Relaxed structures: Pnma SrHfO3(010) on I4/m Ba2CaWO6(001)

1 cell of SrHfO3(010) on 1 of Ba2CaWO6(001), with [100] along [100]; the film is strained by +2.8% and +2.5% in the plane and −1.3% along its normal. The learned potential PET-MAD placed the film on the substrate, for up to three pairs of terminations. DFT then relaxed up to 6 Å on each side of the interface, with the rest of the substrate held and the rest of the film rigid, and the same atoms of each slab alone.

The interface (10 Ba, 5 Ca, 10 Hf, 60 O, 10 Sr and 5 W atoms), relaxed in r2SCAN+rVV10:
100
Lattice="5.9248 0 0 0 5.9248 0 0 0 53.76" pbc="T T F"
Ca 2.965 2.96 7.319
O 1.341 1.306 7.489
O 4.62 1.337 7.499
O 1.31 4.583 7.505
O 4.59 4.616 7.506
W 0.003 0 7.707
O 0.006 0.006 9.513
Ba 2.967 0 9.484
Ba 0.004 2.962 9.481
O 2.962 2.955 9.671
O 4.269 1.552 11.636
O 1.556 1.654 11.634
W 2.962 2.96 11.607
O 4.37 4.267 11.626
O 1.655 4.366 11.629
Ca 0 5.922 11.713
O 2.962 2.962 13.555
Ba 2.962 0 13.73
Ba 0 2.962 13.73
O 0 0 13.904
W 0 0 15.825
O 1.396 1.32 15.825
O 4.605 1.396 15.825
Ca 2.962 2.962 15.825
O 1.32 4.529 15.825
O 4.529 4.605 15.825
O 0 0 17.746
Ba 2.962 0 17.921
Ba 0 2.962 17.921
O 2.962 2.962 18.095
Ca 0 0 20.016
O 1.566 1.643 20.016
O 4.282 1.566 20.016
W 2.962 2.962 20.016
O 4.359 4.282 20.016
O 1.643 4.359 20.016
O 2.962 2.985 21.933
Ba 0.002 2.971 22.108
Ba 2.963 5.923 22.109
O 5.923 5.798 22.29
O 1.36 1.334 24.093
O 4.589 1.36 24.092
W 5.923 0.008 24.193
Ca 2.961 2.955 24.212
O 1.336 4.563 24.296
O 4.561 4.589 24.296
O 0.002 0.163 26.195
Ba 5.92 2.965 26.267
Ba 2.955 5.923 26.269
O 2.971 2.682 26.388
O 1.407 4.367 28.155
O 4.382 4.512 28.174
Hf 2.992 2.954 28.361
Hf 0.025 5.887 28.387
O 1.547 1.385 28.604
O 4.537 1.53 28.61
Sr 0.138 2.928 30.363
O 2.857 3.364 30.395
O 5.877 5.504 30.371
Sr 3.075 5.914 30.365
O 1.628 1.318 32.105
O 4.591 1.605 32.079
Hf 2.96 2.943 32.385
Hf 5.92 5.91 32.392
O 1.335 4.285 32.69
O 4.301 4.573 32.664
O 0.075 0.413 34.395
O 3.081 2.523 34.396
Sr 5.782 2.961 34.395
Sr 2.823 5.89 34.395
O 1.33 4.271 36.108
O 4.283 4.582 36.129
Hf 2.964 2.942 36.406
Hf 0.001 5.905 36.406
O 1.644 1.302 36.68
O 4.601 1.618 36.702
Sr 0.146 2.922 38.416
O 2.849 3.361 38.416
O 5.85 5.472 38.416
Sr 3.106 5.92 38.416
O 1.645 1.3 40.15
O 4.604 1.62 40.13
Hf 2.964 2.942 40.426
Hf 0.001 5.905 40.426
O 1.329 4.269 40.724
O 4.284 4.582 40.701
O 0.087 0.408 42.428
O 3.072 2.513 42.428
Sr 5.781 2.957 42.406
Sr 2.819 5.886 42.405
O 1.283 4.232 44.17
O 4.244 4.615 44.17
Hf 0.044 -0.001 44.484
Hf 3.009 2.919 44.484
O 1.701 1.249 44.731
O 4.664 1.672 44.738
Sr 0.263 3.096 46.244
Sr 3.225 5.746 46.247
O 2.764 3.365 46.434
O 5.73 5.476 46.434

The strained slab of Pnma SrHfO3(010) alone (10 Hf, 30 O and 10 Sr atoms), relaxed in r2SCAN+rVV10:
50
Lattice="5.9248 0 0 0 5.9248 0 0 0 32" pbc="T T F"
O 1.49 4.429 6.892
O 4.453 4.419 6.935
Hf 2.964 3.002 7.129
Hf 0.01 5.847 7.128
O 1.485 1.463 7.289
O 4.447 1.461 7.298
Sr 2.974 0.021 8.89
Sr 0.015 2.906 8.882
O 2.926 3.324 9.034
O 0.023 5.526 9.034
O 4.57 1.581 10.744
O 1.61 1.342 10.775
Hf 2.938 2.934 11.067
Hf 5.901 5.918 11.066
O 4.337 4.538 11.333
O 1.375 4.312 11.36
O 0.078 0.411 13.053
O 3.084 2.521 13.054
Sr 5.785 2.959 13.053
Sr 2.826 5.888 13.054
O 1.333 4.269 14.766
O 4.286 4.58 14.787
Hf 2.967 2.94 15.064
Hf 0.004 5.903 15.064
O 1.647 1.3 15.338
O 4.604 1.616 15.36
Sr 0.149 2.92 17.074
O 2.852 3.358 17.074
O 5.853 5.47 17.074
Sr 3.109 5.918 17.074
O 1.648 1.298 18.808
O 4.607 1.618 18.788
Hf 2.967 2.94 19.084
Hf 0.004 5.903 19.084
O 1.331 4.267 19.382
O 4.287 4.58 19.359
O 0.09 0.406 21.086
O 3.075 2.511 21.086
Sr 5.784 2.955 21.064
Sr 2.822 5.884 21.063
O 1.286 4.23 22.829
O 4.247 4.613 22.829
Hf 3.012 2.917 23.142
Hf 0.047 5.922 23.142
O 1.704 1.247 23.389
O 4.667 1.67 23.396
Sr 0.266 3.094 24.902
Sr 3.228 5.744 24.905
O 2.767 3.363 25.092
O 5.733 5.474 25.092

The interface (10 Ba, 5 Ca, 10 Hf, 60 O, 10 Sr and 5 W atoms), relaxed in r2SCAN+rVV10:
100
Lattice="5.9248 0 0 0 5.9248 0 0 0 53.76" pbc="T T F"
O 0.256 5.586 7.249
Ba 5.882 3.109 7.539
O 2.94 3.073 7.601
Ba 2.755 5.876 7.55
Ca 5.881 0.01 9.476
O 4.087 1.411 9.453
O 1.399 1.8 9.469
W 2.94 2.955 9.515
O 4.487 4.112 9.581
O 1.785 4.493 9.635
O 2.957 2.867 11.445
Ba 2.966 0.006 11.669
Ba 0.012 2.97 11.662
O 5.916 0.013 11.807
W 0 0 13.726
O 1.396 1.32 13.726
O 4.605 1.396 13.726
Ca 2.962 2.962 13.726
O 1.32 4.529 13.726
O 4.529 4.605 13.726
O 0 0 15.647
Ba 2.962 0 15.821
Ba 0 2.962 15.821
O 2.962 2.962 15.995
Ca 0 0 17.917
O 1.566 1.643 17.917
O 4.282 1.566 17.917
W 2.962 2.962 17.917
O 4.359 4.282 17.917
O 1.643 4.359 17.917
O 2.962 2.962 19.838
Ba 2.962 0 20.012
Ba 0 2.962 20.012
O 0 0 20.186
O 1.27 4.455 22.042
O 4.47 4.641 22.046
Ca 2.962 2.951 22.116
W 5.922 5.888 22.105
O 1.433 1.256 22.157
O 4.651 1.416 22.167
O 0.015 5.769 24.021
Ba 5.912 2.933 24.189
Ba 2.953 5.899 24.178
O 3.022 3.181 24.406
O 4.148 1.401 26.087
O 1.463 1.802 26.121
W 3.013 2.915 26.304
Ca 0.07 5.897 26.303
O 4.543 4.065 26.532
O 1.869 4.454 26.547
O 2.952 2.565 28.247
Sr 0.185 2.927 28.318
Sr 3.216 5.882 28.311
O 5.765 0.479 28.396
O 4.633 4.276 30.021
O 1.676 4.577 29.994
Hf 3.015 2.957 30.336
Hf 0.052 5.915 30.304
O 1.391 1.627 30.593
O 4.322 1.344 30.655
Sr 2.86 0.028 32.34
Sr 5.827 2.94 32.326
O 3.085 3.404 32.32
O 0.128 5.488 32.339
O 1.369 1.637 34.037
O 4.322 1.326 34.059
Hf 0.04 0.003 34.335
Hf 3.002 2.966 34.336
O 4.64 4.29 34.632
O 1.682 4.607 34.61
O 5.889 0.436 36.346
O 2.888 2.548 36.346
Sr 0.185 2.986 36.346
Sr 3.145 5.913 36.346
O 4.642 4.288 38.06
O 1.684 4.608 38.08
Hf 0.04 0.003 38.356
Hf 3.003 2.966 38.356
O 4.322 1.327 38.631
O 1.367 1.639 38.654
Sr 2.861 0.018 40.366
Sr 5.821 2.947 40.365
O 3.119 3.385 40.366
O 0.114 5.495 40.366
O 4.322 1.326 42.1
O 1.369 1.637 42.078
Hf 2.965 2.979 42.355
Hf 0.002 5.911 42.355
O 1.68 4.608 42.637
O 4.642 4.286 42.666
O 0.035 0.367 44.386
O 2.95 2.602 44.386
Sr 0.05 2.998 44.545
Sr 3.01 5.902 44.539
O 1.512 4.449 46.145
O 4.474 4.444 46.135
Hf 0.038 0.061 46.296
Hf 2.994 2.912 46.295
O 1.512 1.483 46.51
O 4.474 1.486 46.474

The strained slab of Pnma SrHfO3(010) alone (10 Hf, 30 O and 10 Sr atoms), relaxed in r2SCAN+rVV10:
50
Lattice="5.9248 0 0 0 5.9248 0 0 0 32" pbc="T T F"
O 5.773 0.426 6.909
O 2.81 2.535 6.91
Sr 3.266 0.152 7.104
Sr 0.304 2.809 7.105
O 4.709 4.228 8.608
O 1.747 4.658 8.616
Hf 3.051 2.98 8.862
Hf 0.087 5.905 8.861
O 4.283 1.288 9.173
O 1.32 1.674 9.175
Sr 2.858 0.016 10.948
Sr 5.82 2.944 10.945
O 3.098 3.388 10.911
O 0.114 5.497 10.911
O 4.321 1.321 12.641
O 1.368 1.632 12.619
Hf 3.001 2.961 12.918
Hf 0.039 5.923 12.917
O 4.639 4.285 13.213
O 1.681 4.602 13.192
O 5.888 0.431 14.928
O 2.887 2.543 14.927
Sr 0.183 2.981 14.928
Sr 3.144 5.909 14.928
O 4.641 4.283 16.642
O 1.683 4.603 16.661
Hf 3.002 2.961 16.938
Hf 0.039 5.923 16.938
O 4.321 1.322 17.213
O 1.366 1.634 17.235
Sr 2.86 0.014 18.948
Sr 5.82 2.942 18.947
O 3.118 3.38 18.948
O 0.113 5.49 18.948
O 4.321 1.321 20.682
O 1.368 1.632 20.66
Hf 2.964 2.974 20.936
Hf 0.001 5.906 20.937
O 4.641 4.281 21.248
O 1.679 4.603 21.219
O 0.034 0.362 22.968
O 2.949 2.597 22.968
Sr 0.049 2.993 23.127
Sr 3.009 5.897 23.121
O 1.511 4.444 24.727
O 4.473 4.439 24.717
Hf 0.037 0.057 24.878
Hf 2.993 2.908 24.877
O 1.51 1.478 25.091
O 4.473 1.481 25.056

The interface (10 Ba, 5 Ca, 10 Hf, 60 O, 10 Sr and 5 W atoms), relaxed in r2SCAN+rVV10:
100
Lattice="5.9248 0 0 0 5.9248 0 0 0 53.76" pbc="T T F"
O 0.256 5.586 7.16
Ba 5.882 3.109 7.45
O 2.94 3.073 7.511
Ba 2.755 5.876 7.461
Ca 5.881 0.01 9.386
O 4.087 1.411 9.363
O 1.399 1.8 9.379
W 2.94 2.955 9.425
O 4.487 4.112 9.491
O 1.785 4.493 9.545
O 2.957 2.867 11.356
Ba 2.966 0.006 11.58
Ba 0.012 2.97 11.572
O 5.916 0.013 11.717
W 0 0 13.636
O 1.396 1.32 13.636
O 4.605 1.396 13.636
Ca 2.962 2.962 13.636
O 1.32 4.529 13.636
O 4.529 4.605 13.636
O 0 0 15.557
Ba 2.962 0 15.732
Ba 0 2.962 15.732
O 2.962 2.962 15.906
Ca 0 0 17.827
O 1.566 1.643 17.827
O 4.282 1.566 17.827
W 2.962 2.962 17.827
O 4.359 4.282 17.827
O 1.643 4.359 17.827
O 2.962 2.962 19.748
Ba 2.962 0 19.923
Ba 0 2.962 19.923
O 0 0 20.097
O 1.396 1.32 22.046
O 4.607 1.392 21.992
Ca 2.963 2.962 22.002
O 1.319 4.53 21.982
O 4.531 4.603 22.044
W 0.001 5.924 22.019
O 0.005 5.916 23.95
Ba 2.964 0.003 24.12
Ba 0.003 2.97 24.117
O 2.954 2.968 24.248
O 4.29 1.646 25.919
O 1.646 4.281 25.951
W 2.965 2.963 26.149
Ca 5.919 0.011 26.211
O 1.625 1.59 26.439
O 4.328 4.316 26.439
O 2.987 2.943 28.183
Hf 1.523 1.451 28.615
Hf 4.5 4.385 28.614
O 0.037 5.894 28.641
O 0.035 2.931 28.776
O 3.003 5.902 28.877
Sr 4.444 1.443 30.508
Sr 1.583 4.399 30.478
O 1.781 1.84 30.563
O 4.19 4.016 30.558
O 0.143 5.784 32.176
O 3.124 0.088 32.362
Hf 1.504 1.434 32.559
Hf 4.433 4.413 32.564
O 5.846 2.814 32.753
O 2.881 3.042 32.928
O 1.588 1.011 34.56
Sr 4.335 1.46 34.56
Sr 1.37 4.388 34.559
O 4.593 4.826 34.561
O 5.796 2.767 36.294
O 2.843 3.078 36.273
Hf 1.514 1.444 36.571
Hf 4.476 4.407 36.571
O 3.156 0.123 36.845
O 0.189 5.731 36.867
Sr 4.619 1.43 38.581
O 1.438 1.877 38.581
O 4.362 3.989 38.581
Sr 1.659 4.427 38.581
O 3.158 0.124 40.315
O 0.192 5.729 40.295
Hf 1.514 1.444 40.591
Hf 4.477 4.407 40.591
O 5.796 2.768 40.866
O 2.841 3.08 40.889
O 1.599 1.017 42.593
Sr 4.332 1.463 42.569
Sr 1.369 4.392 42.571
O 4.585 4.836 42.593
O 5.757 2.735 44.335
O 2.796 3.117 44.335
Hf 1.556 1.425 44.649
Hf 4.522 4.431 44.649
O 3.214 0.176 44.896
O 0.252 5.678 44.903
Sr 4.737 1.604 46.412
Sr 1.775 4.253 46.409
O 1.318 1.873 46.599
O 4.277 3.984 46.599
